Relaxed point defects in NaNbN2 (R3)

Each is one defect in a periodic cell, named by the atoms that it adds and removes. Nearby atoms may have rearranged, and its site needn't be the most stable one. Unless it was free, the lattice is the bulk crystal's, which may come from another functional.

One interstitial He atom (HeN24Na12Nb12), relaxed in r2SCAN with the lattice free:
49
Lattice="4.6306 -8.0204 0 4.6306 8.0204 0 0 -21.3878 12.0802" pbc="T T T"
Na 6.615 -4.439 0.031
Na 2.109 -3.509 0.031
Na 5.168 -0.072 0.031
N 3.412 -5.44 1.26
N 7.636 -2.346 1.26
N 2.844 -0.235 1.26
N 7.411 -5.234 2.309
N 1.022 -3.801 2.309
N 5.458 1.015 2.309
Nb 1.978 -5.467 2.553
Nb 8.376 -3.574 2.553
Nb 3.538 1.02 2.553
Na 6.613 -9.785 3.046
Na 2.111 -8.855 3.046
Na 5.167 -5.421 3.046
N 3.416 -10.782 4.28
N 7.629 -7.691 4.28
N 2.846 -5.588 4.28
N 7.411 -10.585 5.322
N 1.02 -9.146 5.322
N 5.461 -4.331 5.322
Nb 1.978 -10.809 5.569
Nb 8.372 -8.924 5.569
Nb 3.542 -4.328 5.569
Na 6.627 -15.139 6.066
Na 2.098 -14.21 6.066
Na 5.167 -10.753 6.066
N 3.409 -16.146 7.3
N 7.648 -13.036 7.3
N 2.835 -10.92 7.3
He 4.631 -13.367 8.291
N 7.41 -15.924 8.35
N 1.027 -14.496 8.35
N 5.455 -9.682 8.35
Nb 1.978 -16.164 8.594
Nb 8.379 -14.266 8.594
Nb 3.535 -9.672 8.594
Na 6.602 -20.471 9.092
Na 2.124 -19.543 9.092
Na 5.166 -16.129 9.092
N 3.415 -21.474 10.32
N 7.629 -18.387 10.32
N 2.848 -16.281 10.32
N 7.411 -21.278 11.367
N 1.02 -19.841 11.367
N 5.461 -15.024 11.367
Nb 1.979 -21.504 11.612
Nb 8.373 -19.616 11.612
Nb 3.54 -15.023 11.612
